Relaxed surfaces of TaAlNi (F-43m)

Miller indices refer to the conventional cell with roughly a = 5.7 Å. A slab's termination, or an adsorbate's site, needn't be the most stable one. Unless it was free, the lattice is the bulk crystal's, which may come from another functional.

A (111) slab (5 Al, 5 Ni and 5 Ta atoms), relaxed in r2SCAN with the first 5 atoms held:
15
Lattice="4.0553 0 0 -2.0276 3.512 0 0 0 29.8" pbc="T T F"
Ta 0 2.341 12.417
Al 0 0 14.072
Ni 0 2.341 14.9
Ta 2.028 1.171 15.728
Al 0 2.341 17.383
Al 0 2.341 7.636
Ni 2.028 1.171 8.341
Ta 0 0 9.092
Al 2.028 1.171 10.768
Ni 0 0 11.615
Ni 2.028 1.171 18.228
Ta 0 0 19.037
Al 2.028 1.171 20.697
Ni 0 0 21.559
Ta 0 2.341 22.26

A (110) slab (8 Al, 8 Ni and 8 Ta atoms), relaxed in r2SCAN:
24
Lattice="4.0553 0 0 0 5.735 0 0 0 29.0934" pbc="T T F"
Al 0 2.748 7.469
Ta 0 5.731 7.507
Ni 2.028 1.366 7.554
Al 2.028 0.009 9.487
Ta 2.028 2.877 9.466
Ni 0 4.329 9.464
Ta 0 0.029 11.506
Ni 2.028 1.452 11.509
Al 0 2.892 11.504
Al 2.028 0.024 13.533
Ta 2.028 2.891 13.535
Ni 0 4.328 13.531
Ta 0 0.023 15.559
Ni 2.028 1.46 15.562
Al 0 2.891 15.56
Al 2.028 0.024 17.589
Ta 2.028 2.896 17.588
Ni 0 4.32 17.585
Ta 0 0.01 19.628
Ni 2.028 1.461 19.63
Al 0 2.876 19.606
Ni 0 4.233 21.539
Ta 2.028 2.864 21.586
Al 2.028 5.616 21.624

A (100) slab (10 Al, 10 Ni and 10 Ta atoms), relaxed in r2SCAN with the first 12 atoms held:
30
Lattice="5.735 0 0 0 5.735 0 0 0 27.8038" pbc="T T F"
Al 0 0 11.751
Ta 2.868 0 11.751
Ta 0 2.868 11.751
Al 2.868 2.868 11.751
Ni 4.301 1.434 13.185
Ni 1.434 4.301 13.185
Ta 0 0 14.619
Al 2.868 0 14.619
Al 0 2.868 14.619
Ta 2.868 2.868 14.619
Ni 1.434 1.434 16.053
Ni 4.301 4.301 16.053
Ni 4.301 1.434 7.564
Ni 1.434 4.301 7.564
Al 2.867 0 8.812
Al 0 2.867 8.812
Ta 0 0 8.946
Ta 2.868 2.868 8.946
Ni 1.434 1.434 10.328
Ni 4.301 4.301 10.329
Ta 2.794 0.073 17.526
Ta 0.073 2.794 17.526
Al 2.925 2.925 17.468
Al 5.678 5.678 17.468
Ni 4.301 1.434 18.921
Ni 1.434 4.301 18.921
Ta 0.463 0.463 20.148
Ta 2.405 2.405 20.148
Al 5.358 3.244 20.354
Al 3.244 5.358 20.354

A (331) slab (20 Al, 20 Ni and 20 Ta atoms), relaxed in r2SCAN with the first 22 atoms held:
60
Lattice="8.1105 0 0 2.0276 8.8382 0 0 0 28.057" pbc="T T F"
Al 2.028 6.978 12.055
Al 6.083 6.978 12.055
Ni 4.055 5.582 12.384
Ni 8.111 5.582 12.384
Ta 2.028 4.187 12.713
Ta 6.083 4.187 12.713
Al 2.028 1.396 13.371
Al 6.083 1.396 13.371
Ni 0 0 13.7
Ni 4.055 0 13.7
Ta 4.055 7.443 14.028
Ta 8.111 7.443 14.028
Al 4.055 4.652 14.686
Al 8.111 4.652 14.686
Ni 2.028 3.256 15.015
Ni 6.083 3.256 15.015
Ta 4.055 1.861 15.344
Ta 8.111 1.861 15.344
Al 2.028 7.908 16.002
Al 6.083 7.908 16.002
Ni 4.055 6.512 16.331
Ni 8.111 6.512 16.331
Al 2.013 5.969 8.222
Al 6.099 5.96 8.28
Ni 8.111 4.539 8.524
Ni 4.053 4.698 8.551
Ta 8.113 1.712 8.784
Ta 5.964 3.242 8.751
Ta 2.14 3.257 8.755
Al 2.226 0.399 9.243
Al 5.905 0.381 9.266
Ni 2.022 7.97 9.692
Ni 6.092 7.865 9.815
Ta 8.14 6.515 10.044
Ta 4.027 6.576 10.078
Al 8.108 3.736 10.75
Al 4.057 3.752 10.761
Ni 2.014 2.323 11.022
Ni 6.097 2.323 11.023
Ta 4.055 0.938 11.375
Ta 8.112 0.897 11.417
Ta 2.026 5.1 16.608
Ta 6.084 5.082 16.668
Al 6.088 2.306 17.288
Al 2.032 2.351 17.304
Ni 4.044 1.001 17.62
Ni 8.124 0.912 17.657
Ta 4.132 8.438 17.994
Ta 8.031 8.444 17.987
Ta 2.024 6.779 18.823
Ni 6.069 4 18.861
Ni 2.055 4.244 18.911
Al 4.357 5.568 18.875
Al 7.781 5.594 18.868
Ta 4.008 2.775 19.247
Ta 8.169 2.82 19.179
Al 4.054 0.026 20.04
Al 8.082 0.344 20.205
Ni 3.984 7.663 20.202
Ni 8.159 7.656 20.198
